Relaxed structures from a DFT study of the etch step (*N)2HfF2 + HCl(g) → (*N)HfClF2 + *NH (HCl breaking the Hf-N back bond; once the site has reacted with 1 HF; Hf in place of the reacting Si atom; the site also has a dative bond to *NH; the site also has a dative bond to *NH2) on β-Si3N4(0001) with 6.0 NH2 and 6.0 NH per nm²

They can include metastable forms, forms that only their symmetry keeps from distorting, and reference structures, such as a clean host or a free molecule. Many lattices were held, and may come from another functional. Learned potentials proposed many of the starting structures, and made any amorphous part.

A slab (1 Cl, 2 F, 45 H, 1 Hf, 68 N and 44 Si atoms), relaxed in r2SCAN+rVV10 with the first 60 atoms held:
161
Lattice="13.1581 0 0 -6.5791 11.3953 0 0 0 25" pbc="T T F"
H 10.907 0.976 6
H 6.859 1.361 6
H 1.971 1.461 6
H 4.328 4.775 6
H 0.28 5.159 6
H 8.55 5.26 6
H -2.251 8.573 6
H 6.859 8.958 6
H 1.971 9.058 6
H 4.546 1.866 6.36
H -0.657 2.727 6.36
H 9.269 3.005 6.359
H -2.033 5.664 6.36
H 5.922 6.525 6.36
H 2.689 6.803 6.359
H 4.546 9.463 6.36
H -0.657 10.323 6.36
H -3.89 10.602 6.359
N 8.772 0 7.197
Si 10.487 0.212 7.197
Si 7.731 1.379 7.197
Si 1.52 2.207 7.197
N -0.203 2.392 7.197
N 4.609 2.426 7.197
N 8.752 2.779 7.197
N 2.193 3.798 7.197
Si 3.908 4.011 7.197
Si 1.152 5.177 7.197
Si 8.099 6.006 7.197
N -1.97 6.225 7.197
N 6.376 6.191 7.197
N 2.173 6.577 7.197
N -4.386 7.597 7.197
Si -2.672 7.809 7.197
Si 7.731 8.975 7.197
Si 1.52 9.804 7.197
N -0.203 9.989 7.197
N 4.609 10.023 7.197
N -4.406 10.375 7.197
N 4.386 0 8.649
N 10.985 1.02 8.649
N 1.97 1.372 8.649
N 6.783 1.406 8.649
Si 5.059 1.591 8.649
Si -1.152 2.42 8.649
Si 9.251 3.586 8.649
N -2.193 3.799 8.649
N 4.406 4.818 8.649
N 0.203 5.205 8.649
N 8.549 5.171 8.649
Si -1.52 5.389 8.649
Si 5.427 6.218 8.649
Si 2.672 7.384 8.649
N 4.386 7.597 8.649
N -2.173 8.617 8.649
N 1.97 8.969 8.649
N 6.782 9.003 8.649
Si 5.059 9.188 8.649
Si -1.152 10.017 8.649
Si -3.908 11.183 8.649
N 8.774 0.014 10.141
Si 10.498 0.207 10.112
Si 7.73 1.402 10.11
Si 1.514 2.193 10.123
N -0.22 2.409 10.104
N 4.609 2.413 10.092
N 8.751 2.805 10.102
N 2.194 3.792 10.147
Si 3.91 4.002 10.108
Si 1.16 5.181 10.113
Si 8.077 6.003 10.1
N -1.947 6.221 10.093
N 6.354 6.186 10.096
N 2.178 6.591 10.098
N 8.769 7.582 10.127
Si -2.67 7.797 10.097
Si 7.739 8.968 10.096
Si 1.518 9.811 10.1
N -0.204 9.981 10.084
N 4.62 10.017 10.095
N -4.357 10.322 10.06
N 1.949 1.28 11.484
Si 5.05 1.567 11.537
Si -1.191 2.438 11.532
N -2.169 8.601 11.548
Si -1.142 9.985 11.538
Si -3.875 11.159 11.482
N 11 1.007 11.584
N 6.78 1.451 11.571
Si 9.231 3.631 11.556
N -2.211 3.827 11.623
N 4.403 4.795 11.575
N 0.227 5.197 11.583
N 8.521 5.2 11.566
Si -1.495 5.405 11.557
Si 5.409 6.205 11.56
Si 2.673 7.41 11.554
N 4.393 7.605 11.633
N 1.958 8.983 11.555
N 6.816 9.064 11.563
Si 5.089 9.19 11.553
N -2.165 11.362 11.596
N 4.368 2.366 12.898
N 8.746 2.749 12.942
N -2.032 6.268 12.93
N 6.429 6.274 12.928
N 2.188 6.545 12.944
N -0.153 10.003 12.929
N 4.57 10.05 12.929
Si 10.457 0.201 13.042
Si 7.718 1.384 13.029
N -0.255 2.487 13.018
Si 8.12 6.077 13.012
Si -2.673 7.847 13.022
Si 7.735 9.053 13.041
Si 1.54 9.807 13.023
N -4.387 10.458 12.981
Si 3.874 4.028 13.052
Si 1.175 5.172 13.058
N 8.749 0.013 13.163
N -4.382 7.674 13.168
N 2.191 3.821 13.321
H -0.347 3.424 13.44
Hf 1.847 1.769 13.494
H -2.439 5.637 13.622
H 2.937 6.525 13.636
H 6.072 6.942 13.612
H -3.603 10.326 13.628
H -0.554 10.617 13.634
H -0.824 1.949 13.682
H 9.458 2.803 13.665
H 4.245 9.415 13.657
H 4.683 1.918 13.754
N 6.731 1.384 14.444
N 4.489 4.836 14.43
N 0.111 5.126 14.416
N 8.677 5.247 14.425
N -2.23 8.746 14.422
N 2.099 9.002 14.436
N 6.744 8.971 14.448
N 10.945 0.972 14.506
H 5.467 5.088 14.454
H -0.568 5.863 14.54
H 8.306 4.32 14.586
H 1.793 8.058 14.623
H -1.252 8.902 14.62
H 6.2 9.803 14.643
F 0.62 0.867 14.788
H 6.336 2.241 14.811
H 11.837 0.742 14.937
F 3.136 1.325 15.014
H 7.036 0.812 15.22
H 10.234 1.135 15.203
H 4.174 4.478 15.324
H 0.539 4.844 15.287
H 8.63 5.797 15.273
H -2.751 8.536 15.262
H 7.279 8.732 15.276
H 2.163 9.557 15.278
H 3.923 1.892 16.164
Cl 4.683 2.469 17.109

A slab (1 Cl, 2 F, 45 H, 1 Hf, 68 N and 44 Si atoms), relaxed in r2SCAN+rVV10 with the first 60 atoms held:
161
Lattice="13.1581 0 0 -6.5791 11.3953 0 0 0 25" pbc="T T F"
H 10.907 0.976 6
H 6.859 1.361 6
H 1.971 1.461 6
H 4.328 4.775 6
H 0.28 5.159 6
H 8.55 5.26 6
H -2.251 8.573 6
H 6.859 8.958 6
H 1.971 9.058 6
H 4.546 1.866 6.36
H -0.657 2.727 6.36
H 9.269 3.005 6.359
H -2.033 5.664 6.36
H 5.922 6.525 6.36
H 2.689 6.803 6.359
H 4.546 9.463 6.36
H -0.657 10.323 6.36
H -3.89 10.602 6.359
N 8.772 0 7.197
Si 10.487 0.212 7.197
Si 7.731 1.379 7.197
Si 1.52 2.207 7.197
N -0.203 2.392 7.197
N 4.609 2.426 7.197
N 8.752 2.779 7.197
N 2.193 3.798 7.197
Si 3.908 4.011 7.197
Si 1.152 5.177 7.197
Si 8.099 6.006 7.197
N -1.97 6.225 7.197
N 6.376 6.191 7.197
N 2.173 6.577 7.197
N -4.386 7.597 7.197
Si -2.672 7.809 7.197
Si 7.731 8.975 7.197
Si 1.52 9.804 7.197
N -0.203 9.989 7.197
N 4.609 10.023 7.197
N -4.406 10.375 7.197
N 4.386 0 8.649
N 10.985 1.02 8.649
N 1.97 1.372 8.649
N 6.783 1.406 8.649
Si 5.059 1.591 8.649
Si -1.152 2.42 8.649
Si 9.251 3.586 8.649
N -2.193 3.799 8.649
N 4.406 4.818 8.649
N 0.203 5.205 8.649
N 8.549 5.171 8.649
Si -1.52 5.389 8.649
Si 5.427 6.218 8.649
Si 2.672 7.384 8.649
N 4.386 7.597 8.649
N -2.173 8.617 8.649
N 1.97 8.969 8.649
N 6.782 9.003 8.649
Si 5.059 9.188 8.649
Si -1.152 10.017 8.649
Si -3.908 11.183 8.649
N 8.78 0 10.121
Si 10.498 0.199 10.109
Si 7.743 1.385 10.096
N -0.228 2.403 10.116
N 4.62 2.419 10.089
N 8.751 2.796 10.093
Si 3.91 3.998 10.105
Si 1.163 5.173 10.104
Si 8.077 6.006 10.097
N -1.945 6.226 10.091
N 6.354 6.188 10.094
N 2.179 6.582 10.09
N 8.768 7.588 10.123
Si -2.671 7.803 10.096
Si 7.738 8.976 10.098
Si 1.511 9.807 10.098
N -0.211 9.987 10.086
N 4.624 10.014 10.095
N -4.362 10.34 10.072
Si 1.506 2.179 10.154
N 2.193 3.782 10.175
N 6.802 1.412 11.541
Si 5.089 1.591 11.539
Si -1.221 2.429 11.536
Si 9.216 3.621 11.549
Si -1.505 5.397 11.548
Si 2.676 7.407 11.539
N -2.181 8.618 11.543
N 1.947 8.968 11.547
Si -1.153 10.005 11.543
Si -3.879 11.185 11.496
N 4.407 0.002 11.617
N 10.987 0.993 11.586
N 1.905 1.293 11.56
N 10.93 3.827 11.607
N 4.386 4.813 11.563
N 0.223 5.175 11.568
N 8.516 5.194 11.557
Si 5.41 6.212 11.555
N 4.393 7.607 11.63
N 6.809 9.058 11.563
Si 5.084 9.194 11.56
N 4.619 2.476 12.908
N 8.731 2.734 12.928
N 6.42 6.245 12.93
N -2.027 6.27 12.918
N 2.192 6.523 12.913
N -0.17 9.991 12.934
N 4.551 10.039 12.939
Si 10.437 0.19 13.044
Si 7.708 1.362 13.014
Si 3.944 4.022 13.038
Si 1.151 5.19 13.037
Si 8.114 6.059 13.005
Si -2.675 7.846 13.011
Si 7.721 9.018 13.04
Si 1.523 9.789 13.015
N -4.407 10.443 12.984
N -0.375 2.482 13.074
N -4.381 7.653 13.145
N 2.156 11.385 13.139
H -0.337 3.45 13.415
N 2.205 3.785 13.374
Hf 1.512 1.398 13.643
H -2.435 5.641 13.611
H 2.921 6.518 13.625
H 6.076 6.93 13.608
H -3.613 10.314 13.622
H -0.522 10.659 13.62
H 4.356 1.847 13.667
H -1.074 2.093 13.735
H 9.429 2.806 13.663
H 4.212 9.397 13.654
F 0.157 0.183 14.327
N 6.746 1.291 14.436
H 2.157 3.766 14.407
N 4.404 4.904 14.445
N 0.15 5.185 14.408
N 8.68 5.233 14.415
N -2.256 8.744 14.415
N 6.73 8.845 14.438
N 2.085 8.972 14.424
N 10.823 1.024 14.513
H -0.574 5.875 14.524
F 3.177 1.032 14.637
H 8.297 4.314 14.594
H 5.383 5.135 14.552
H 1.747 8.041 14.619
H -1.288 8.956 14.605
H 6.104 2.029 14.68
H 6.207 9.67 14.696
H 11.664 0.763 15.015
H 10.052 1.168 15.148
H 0.323 4.595 15.215
H 7.259 8.521 15.239
H 7.161 0.868 15.253
H 4 4.601 15.323
H 8.678 5.79 15.261
H -2.77 8.53 15.258
H 2.136 9.531 15.265
Cl 0.996 2.533 15.933

A slab (1 Cl, 2 F, 45 H, 1 Hf, 68 N and 44 Si atoms), relaxed in r2SCAN+rVV10 with the first 60 atoms held:
161
Lattice="13.1581 0 0 -6.5791 11.3953 0 0 0 25" pbc="T T F"
H 10.907 0.976 6
H 6.859 1.361 6
H 1.971 1.461 6
H 4.328 4.775 6
H 0.28 5.159 6
H 8.55 5.26 6
H -2.251 8.573 6
H 6.859 8.958 6
H 1.971 9.058 6
H 4.546 1.866 6.36
H -0.657 2.727 6.36
H 9.269 3.005 6.359
H -2.033 5.664 6.36
H 5.922 6.525 6.36
H 2.689 6.803 6.359
H 4.546 9.463 6.36
H -0.657 10.323 6.36
H -3.89 10.602 6.359
N 8.772 0 7.197
Si 10.487 0.212 7.197
Si 7.731 1.379 7.197
Si 1.52 2.207 7.197
N -0.203 2.392 7.197
N 4.609 2.426 7.197
N 8.752 2.779 7.197
N 2.193 3.798 7.197
Si 3.908 4.011 7.197
Si 1.152 5.177 7.197
Si 8.099 6.006 7.197
N -1.97 6.225 7.197
N 6.376 6.191 7.197
N 2.173 6.577 7.197
N -4.386 7.597 7.197
Si -2.672 7.809 7.197
Si 7.731 8.975 7.197
Si 1.52 9.804 7.197
N -0.203 9.989 7.197
N 4.609 10.023 7.197
N -4.406 10.375 7.197
N 4.386 0 8.649
N 10.985 1.02 8.649
N 1.97 1.372 8.649
N 6.783 1.406 8.649
Si 5.059 1.591 8.649
Si -1.152 2.42 8.649
Si 9.251 3.586 8.649
N -2.193 3.799 8.649
N 4.406 4.818 8.649
N 0.203 5.205 8.649
N 8.549 5.171 8.649
Si -1.52 5.389 8.649
Si 5.427 6.218 8.649
Si 2.672 7.384 8.649
N 4.386 7.597 8.649
N -2.173 8.617 8.649
N 1.97 8.969 8.649
N 6.782 9.003 8.649
Si 5.059 9.188 8.649
Si -1.152 10.017 8.649
Si -3.908 11.183 8.649
N 8.774 0.014 10.141
Si 10.499 0.207 10.112
Si 7.731 1.401 10.109
Si 1.514 2.193 10.122
N -0.221 2.41 10.104
N 4.61 2.412 10.092
N 8.75 2.805 10.102
N 2.193 3.792 10.143
Si 3.91 4.001 10.108
Si 1.159 5.182 10.112
Si 8.076 6.002 10.1
N -1.95 6.221 10.092
N 6.353 6.186 10.097
N 2.178 6.591 10.098
N 8.769 7.582 10.128
Si -2.67 7.797 10.096
Si 7.739 8.968 10.096
Si 1.519 9.811 10.099
N -0.203 9.981 10.084
N 4.621 10.016 10.095
N -4.355 10.321 10.06
N 1.945 1.278 11.482
Si 5.051 1.566 11.538
Si -1.193 2.44 11.531
N -2.169 8.601 11.547
Si -1.141 9.984 11.538
Si -3.875 11.159 11.482
N 11 1.007 11.585
N 6.781 1.45 11.57
Si 9.231 3.632 11.555
N 10.946 3.829 11.622
N 4.406 4.79 11.575
N 0.224 5.2 11.579
N 8.52 5.2 11.567
Si -1.495 5.407 11.556
Si 5.409 6.202 11.563
Si 2.673 7.41 11.555
N 4.394 7.603 11.636
N 1.961 8.985 11.555
N 6.817 9.065 11.565
Si 5.09 9.189 11.554
N -2.165 11.362 11.598
N 4.372 2.366 12.898
N 8.747 2.748 12.941
N -2.028 6.268 12.932
N 6.427 6.268 12.933
N 2.182 6.55 12.944
N -0.151 10.002 12.928
N 4.571 10.05 12.93
Si 10.459 0.2 13.042
Si 7.719 1.383 13.025
N -0.265 2.493 13.023
Si 3.866 4.024 13.05
Si 8.119 6.076 13.013
Si -2.672 7.845 13.021
Si 7.736 9.054 13.042
Si 1.542 9.805 13.024
N -4.381 10.458 12.983
Si 1.17 5.175 13.056
N 8.75 0.014 13.17
N -4.381 7.673 13.17
N 2.182 3.82 13.292
H -0.349 3.434 13.441
Hf 1.825 1.778 13.489
H -2.426 5.637 13.627
H 2.933 6.524 13.634
H 6.069 6.938 13.615
H -3.591 10.312 13.621
H -0.55 10.617 13.634
H -0.846 1.965 13.687
H 9.462 2.801 13.662
H 4.248 9.415 13.658
H 4.634 1.905 13.764
N 6.725 1.378 14.44
N 4.46 4.826 14.437
N 0.123 5.11 14.423
N 8.679 5.246 14.425
N -2.228 8.75 14.42
N 2.1 9 14.437
N 10.951 0.97 14.506
H 5.427 5.1 14.514
N 6.746 8.972 14.45
H 8.309 4.318 14.585
H -0.55 5.845 14.579
H 1.795 8.056 14.623
H -1.248 8.896 14.614
H 6.208 9.806 14.648
F 0.616 0.836 14.77
H 6.3 2.238 14.762
H 11.847 0.746 14.933
F 3.097 1.505 15.072
H 7.074 0.854 15.23
H 10.245 1.145 15.205
H 4.025 4.593 15.322
H 0.565 4.795 15.279
H 8.64 5.795 15.274
H -2.745 8.532 15.261
H 7.283 8.729 15.275
H 2.162 9.556 15.278
H 2.763 2.464 16.208
Cl 2.457 3.441 17.075

A slab (1 Cl, 2 F, 45 H, 1 Hf, 68 N and 44 Si atoms), relaxed in r2SCAN+rVV10 with the first 60 atoms held:
161
Lattice="13.1581 0 0 -6.5791 11.3953 0 0 0 25" pbc="T T F"
H 10.907 0.976 6
H 6.859 1.361 6
H 1.971 1.461 6
H 4.328 4.775 6
H 0.28 5.159 6
H 8.55 5.26 6
H -2.251 8.573 6
H 6.859 8.958 6
H 1.971 9.058 6
H 4.546 1.866 6.36
H -0.657 2.727 6.36
H 9.269 3.005 6.359
H -2.033 5.664 6.36
H 5.922 6.525 6.36
H 2.689 6.803 6.359
H 4.546 9.463 6.36
H -0.657 10.323 6.36
H -3.89 10.602 6.359
N 8.772 0 7.197
Si 10.487 0.212 7.197
Si 7.731 1.379 7.197
Si 1.52 2.207 7.197
N -0.203 2.392 7.197
N 4.609 2.426 7.197
N 8.752 2.779 7.197
N 2.193 3.798 7.197
Si 3.908 4.011 7.197
Si 1.152 5.177 7.197
Si 8.099 6.006 7.197
N -1.97 6.225 7.197
N 6.376 6.191 7.197
N 2.173 6.577 7.197
N -4.386 7.597 7.197
Si -2.672 7.809 7.197
Si 7.731 8.975 7.197
Si 1.52 9.804 7.197
N -0.203 9.989 7.197
N 4.609 10.023 7.197
N -4.406 10.375 7.197
N 4.386 0 8.649
N 10.985 1.02 8.649
N 1.97 1.372 8.649
N 6.783 1.406 8.649
Si 5.059 1.591 8.649
Si -1.152 2.42 8.649
Si 9.251 3.586 8.649
N -2.193 3.799 8.649
N 4.406 4.818 8.649
N 0.203 5.205 8.649
N 8.549 5.171 8.649
Si -1.52 5.389 8.649
Si 5.427 6.218 8.649
Si 2.672 7.384 8.649
N 4.386 7.597 8.649
N -2.173 8.617 8.649
N 1.97 8.969 8.649
N 6.782 9.003 8.649
Si 5.059 9.188 8.649
Si -1.152 10.017 8.649
Si -3.908 11.183 8.649
N 8.774 0.007 10.12
Si 10.495 0.204 10.107
Si 7.737 1.393 10.101
Si 1.513 2.217 10.09
N -0.219 2.398 10.116
N 4.628 2.418 10.093
N 8.77 2.791 10.101
N 2.196 3.805 10.141
Si 3.92 3.999 10.111
Si 1.164 5.191 10.093
Si 8.083 6.002 10.1
N -1.96 6.209 10.094
N 6.357 6.173 10.097
N 2.177 6.596 10.096
N 8.772 7.588 10.115
Si -2.669 7.797 10.102
Si 7.738 8.974 10.097
Si 1.506 9.814 10.095
N -0.217 9.986 10.094
N 4.622 10.015 10.095
N -4.392 10.37 10.093
N 2.026 1.355 11.464
Si 2.678 7.428 11.542
N 1.959 8.989 11.544
N 6.796 8.986 11.543
Si 5.086 9.177 11.548
Si -3.888 11.175 11.544
N 10.986 1.001 11.579
N 6.793 1.427 11.552
Si 5.073 1.583 11.554
Si -1.161 2.408 11.578
Si 9.251 3.605 11.559
N 4.39 4.796 11.575
N 0.218 5.215 11.551
N 8.549 5.18 11.551
Si -1.507 5.392 11.554
Si 5.41 6.192 11.559
N 4.392 7.595 11.633
N -2.172 8.591 11.557
Si -1.158 9.988 11.561
N -2.179 3.797 11.679
N -2.173 11.382 11.652
H 2.341 2.012 12.18
H 0.501 1.532 12.795
N 4.521 2.442 12.925
N 8.737 2.73 12.934
N -2.032 6.239 12.94
N 6.427 6.203 12.929
N 2.175 6.601 12.946
N -0.159 9.981 12.944
N 4.575 10.034 12.937
N -4.465 10.358 12.925
Si 10.442 0.181 13.027
Si 7.708 1.366 13.019
Si 1.201 5.214 12.964
Si 8.117 6.026 13.005
Si -2.682 7.83 13.043
Si 7.716 8.967 13.017
Si 1.532 9.8 13.016
N 8.743 0.001 13.126
N -0.18 2.264 13.061
Si 3.886 4.031 13.067
N -4.386 7.611 13.137
N 2.195 3.88 13.316
H 4.19 1.809 13.649
H -2.539 5.614 13.572
H 2.96 6.504 13.595
H 6.073 6.848 13.636
H 4.164 9.392 13.618
H -0.514 10.634 13.643
H -0.878 1.805 13.686
H 9.275 2.986 13.752
H -4.212 10.812 13.796
H -0.779 5.414 14.281
N 6.73 1.303 14.433
N 0.193 5.147 14.421
N 8.679 5.21 14.431
N 6.743 8.87 14.435
N 2.136 9.025 14.432
N 10.99 0.868 14.502
N 4.401 4.914 14.451
N -2.185 8.508 14.533
H 6.064 2.04 14.617
H 5.38 5.087 14.618
H 1.858 8.079 14.639
H -1.212 8.777 14.598
H 6.061 9.593 14.605
H 8.166 4.392 14.733
Hf 1.071 3.097 14.924
H -2.761 9.232 14.94
H 11.722 0.44 15.048
H 10.534 1.586 15.043
H 0.557 5.741 15.162
H 8.833 5.833 15.215
H 7.18 0.981 15.278
H 3.884 4.729 15.303
H 7.246 8.63 15.28
H 2.174 9.603 15.261
Cl 2.331 1.068 15.374
F -0.592 2.74 15.878
F 1.994 4.109 16.291

A slab (1 Cl, 2 F, 45 H, 1 Hf, 68 N and 44 Si atoms), relaxed in r2SCAN+rVV10 with the first 60 atoms held:
161
Lattice="13.1581 0 0 -6.5791 11.3953 0 0 0 25" pbc="T T F"
H 10.907 0.976 6
H 6.859 1.361 6
H 1.971 1.461 6
H 4.328 4.775 6
H 0.28 5.159 6
H 8.55 5.26 6
H -2.251 8.573 6
H 6.859 8.958 6
H 1.971 9.058 6
H 4.546 1.866 6.36
H -0.657 2.727 6.36
H 9.269 3.005 6.359
H -2.033 5.664 6.36
H 5.922 6.525 6.36
H 2.689 6.803 6.359
H 4.546 9.463 6.36
H -0.657 10.323 6.36
H -3.89 10.602 6.359
N 8.772 0 7.197
Si 10.487 0.212 7.197
Si 7.731 1.379 7.197
Si 1.52 2.207 7.197
N -0.203 2.392 7.197
N 4.609 2.426 7.197
N 8.752 2.779 7.197
N 2.193 3.798 7.197
Si 3.908 4.011 7.197
Si 1.152 5.177 7.197
Si 8.099 6.006 7.197
N -1.97 6.225 7.197
N 6.376 6.191 7.197
N 2.173 6.577 7.197
N -4.386 7.597 7.197
Si -2.672 7.809 7.197
Si 7.731 8.975 7.197
Si 1.52 9.804 7.197
N -0.203 9.989 7.197
N 4.609 10.023 7.197
N -4.406 10.375 7.197
N 4.386 0 8.649
N 10.985 1.02 8.649
N 1.97 1.372 8.649
N 6.783 1.406 8.649
Si 5.059 1.591 8.649
Si -1.152 2.42 8.649
Si 9.251 3.586 8.649
N -2.193 3.799 8.649
N 4.406 4.818 8.649
N 0.203 5.205 8.649
N 8.549 5.171 8.649
Si -1.52 5.389 8.649
Si 5.427 6.218 8.649
Si 2.672 7.384 8.649
N 4.386 7.597 8.649
N -2.173 8.617 8.649
N 1.97 8.969 8.649
N 6.782 9.003 8.649
Si 5.059 9.188 8.649
Si -1.152 10.017 8.649
Si -3.908 11.183 8.649
N 8.77 0.005 10.119
Si 10.488 0.201 10.101
Si 7.738 1.395 10.1
Si 1.518 2.227 10.077
N -0.217 2.388 10.124
N 4.625 2.419 10.09
N 8.769 2.794 10.099
N 2.199 3.811 10.134
Si 3.924 4.003 10.107
Si 1.162 5.193 10.097
Si 8.085 6.001 10.102
N -1.959 6.203 10.099
N 6.359 6.184 10.094
N 2.174 6.599 10.101
N 8.772 7.588 10.122
Si -2.668 7.793 10.103
Si 7.735 8.973 10.102
Si 1.503 9.812 10.097
N -0.219 9.984 10.094
N 4.621 10.016 10.095
N -4.402 10.374 10.091
N 2.066 1.374 11.446
N 6.786 1.422 11.543
Si 5.072 1.575 11.545
N 1.954 8.989 11.548
Si -3.891 11.17 11.543
N 10.962 1.005 11.567
Si -1.168 2.384 11.59
Si 9.246 3.596 11.57
N 4.405 4.806 11.562
N 0.214 5.194 11.558
N 8.552 5.178 11.552
Si -1.511 5.385 11.566
Si 5.415 6.21 11.558
Si 2.67 7.428 11.553
N 4.386 7.605 11.647
N -2.175 8.593 11.554
N 6.795 8.998 11.552
Si 5.082 9.192 11.559
Si -1.161 9.987 11.56
N -2.178 11.378 11.65
N -2.173 3.783 11.704
H 2.52 2.018 12.096
H 0.755 1.709 12.521
N 4.516 2.439 12.91
N 8.718 2.729 12.94
N -2.028 6.246 12.948
N 6.435 6.226 12.922
N -0.171 9.963 12.946
N 4.575 10.076 12.936
N -4.488 10.386 12.929
Si 10.413 0.217 13.019
Si 7.689 1.364 13.015
N -0.091 2.1 13.012
Si 3.91 4.04 13.046
Si 1.191 5.201 12.976
Si 8.124 6.026 13.009
N 2.15 6.602 12.96
Si -2.678 7.841 13.037
Si 7.718 8.978 13.029
Si 1.519 9.791 13.022
N 2.141 11.387 13.141
N -4.383 7.617 13.166
N 2.218 3.883 13.269
H -0.463 1.251 13.44
H 4.172 1.811 13.633
H 9.466 2.67 13.633
H -2.551 5.632 13.582
H 2.937 6.506 13.608
H 6.08 6.872 13.627
H -0.54 10.602 13.649
H 4.22 9.44 13.651
H -3.994 10.655 13.774
H -0.79 5.218 14.333
N 6.69 1.288 14.417
N 4.423 4.919 14.429
N 0.198 5.006 14.436
N 8.701 5.199 14.412
N -2.238 8.709 14.449
N 6.729 8.887 14.44
N 2.121 9.016 14.439
N 10.713 1.111 14.452
H 6.059 2.054 14.609
H 8.389 4.25 14.562
H 5.406 5.092 14.575
H 1.843 8.068 14.639
H 6.115 9.666 14.634
F 2.282 1.319 14.739
H -1.264 8.854 14.664
Hf 1.23 2.943 14.844
H 11.555 1.453 14.892
H 10.043 0.91 15.182
H 0.534 5.575 15.211
H 7.147 0.974 15.262
H 3.935 4.685 15.287
H 8.661 5.74 15.266
H -2.784 8.513 15.276
H 7.232 8.621 15.277
H 2.144 9.586 15.273
F 2.292 3.862 16.179
Cl -0.469 2.413 16.516

A slab (1 Cl, 2 F, 45 H, 1 Hf, 68 N and 44 Si atoms), relaxed in r2SCAN+rVV10 with the first 60 atoms held:
161
Lattice="13.1581 0 0 -6.5791 11.3953 0 0 0 25" pbc="T T F"
H 10.907 0.976 6
H 6.859 1.361 6
H 1.971 1.461 6
H 4.328 4.775 6
H 0.28 5.159 6
H 8.55 5.26 6
H -2.251 8.573 6
H 6.859 8.958 6
H 1.971 9.058 6
H 4.546 1.866 6.36
H -0.657 2.727 6.36
H 9.268 3.005 6.359
H -2.033 5.664 6.36
H 5.922 6.525 6.36
H 2.69 6.803 6.359
H 4.546 9.463 6.36
H -0.657 10.323 6.36
H -3.89 10.602 6.359
N 8.772 0 7.197
Si 10.487 0.212 7.197
Si 7.731 1.378 7.197
Si 1.52 2.207 7.197
N -0.203 2.392 7.197
N 4.609 2.426 7.197
N 8.752 2.779 7.197
N 2.193 3.798 7.197
Si 3.908 4.011 7.197
Si 1.152 5.177 7.197
Si 8.099 6.006 7.197
N -1.97 6.225 7.197
N 6.376 6.19 7.197
N 2.173 6.577 7.197
N -4.386 7.597 7.197
Si -2.672 7.809 7.197
Si 7.731 8.975 7.197
Si 1.52 9.804 7.197
N -0.203 9.989 7.197
N 4.609 10.023 7.197
N -4.406 10.375 7.197
N 4.386 0 8.649
N 10.985 1.02 8.649
N 1.97 1.372 8.649
N 6.782 1.406 8.649
Si 5.059 1.591 8.649
Si -1.152 2.42 8.649
Si 9.251 3.586 8.649
N -2.193 3.798 8.649
N 4.406 4.818 8.649
N 0.203 5.205 8.649
N 8.549 5.171 8.649
Si -1.52 5.39 8.649
Si 5.427 6.218 8.649
Si 2.672 7.384 8.649
N 4.386 7.597 8.649
N -2.173 8.617 8.649
N 1.97 8.969 8.649
N 6.782 9.003 8.649
Si 5.059 9.188 8.649
Si -1.152 10.017 8.649
Si -3.908 11.183 8.649
N 8.773 0.006 10.121
Si 10.493 0.201 10.104
Si 7.735 1.393 10.101
Si 1.512 2.218 10.091
N -0.221 2.401 10.116
N 4.624 2.415 10.091
N 8.769 2.791 10.099
N 2.196 3.806 10.14
Si 3.92 3.997 10.108
Si 1.163 5.191 10.095
Si 8.085 6.003 10.1
N -1.959 6.206 10.097
N 6.361 6.18 10.093
N 2.177 6.596 10.097
N 8.774 7.589 10.124
Si -2.666 7.795 10.103
Si 7.741 8.977 10.1
Si 1.504 9.813 10.096
N -0.219 9.988 10.095
N 4.623 10.013 10.095
N -4.394 10.373 10.093
N 2.006 1.352 11.461
N 6.786 1.431 11.549
Si 2.676 7.427 11.545
N 1.954 8.987 11.546
Si 5.092 9.176 11.548
N 10.985 0.994 11.576
Si 5.063 1.578 11.553
Si -1.161 2.4 11.576
Si 9.251 3.601 11.559
N 4.407 4.795 11.564
N 0.217 5.211 11.556
N 8.549 5.177 11.552
Si -1.507 5.388 11.56
Si 5.415 6.198 11.555
N 4.392 7.595 11.632
N -2.166 8.588 11.558
N 6.804 8.998 11.553
Si -1.163 9.993 11.56
Si -3.904 11.18 11.553
N -2.177 3.791 11.686
N -2.185 11.38 11.654
H 2.254 1.995 12.213
H 0.346 1.399 12.926
N 4.519 2.434 12.928
N 8.741 2.72 12.933
N -2.032 6.234 12.949
N 6.435 6.223 12.92
N -0.17 9.978 12.945
N 4.576 10.034 12.932
N -4.468 10.369 12.941
Si 10.429 0.172 13.015
Si 7.7 1.362 13.014
Si 1.2 5.209 12.97
Si 8.121 6.023 13.008
N 2.172 6.6 12.953
Si -2.672 7.834 13.037
Si 7.725 8.97 13.031
Si 1.52 9.794 13.018
N -0.218 2.247 13.09
Si 3.908 4.032 13.051
N 2.152 11.39 13.126
N -4.376 7.606 13.174
N 2.217 3.887 13.283
H 4.129 1.801 13.623
H -2.556 5.613 13.571
H 2.963 6.494 13.594
H 6.081 6.872 13.623
H 4.183 9.395 13.625
H -0.53 10.625 13.645
H -0.989 1.958 13.73
H 9.406 2.832 13.69
H -3.923 10.583 13.771
H -0.767 5.31 14.329
N 6.722 1.301 14.426
N 4.424 4.926 14.427
N 0.215 5.075 14.439
N 8.677 5.184 14.419
N 6.729 8.861 14.437
N 2.123 9.022 14.434
N 10.896 0.918 14.493
N -2.22 8.695 14.452
H 6.046 2.032 14.599
H 8.26 4.283 14.614
H 5.407 5.098 14.572
H 1.86 8.07 14.635
H -1.239 8.856 14.627
H 6.073 9.61 14.606
F 2.154 1.322 14.765
Hf 1.201 3.006 14.874
H 11.69 0.608 15.035
H 10.204 1.293 15.124
H 0.57 5.659 15.193
H 7.161 0.98 15.277
H 3.937 4.695 15.287
H 8.688 5.753 15.256
H -2.704 8.416 15.294
H 7.232 8.63 15.284
H 2.161 9.594 15.267
F 2.303 3.885 16.202
Cl -0.572 2.582 16.5
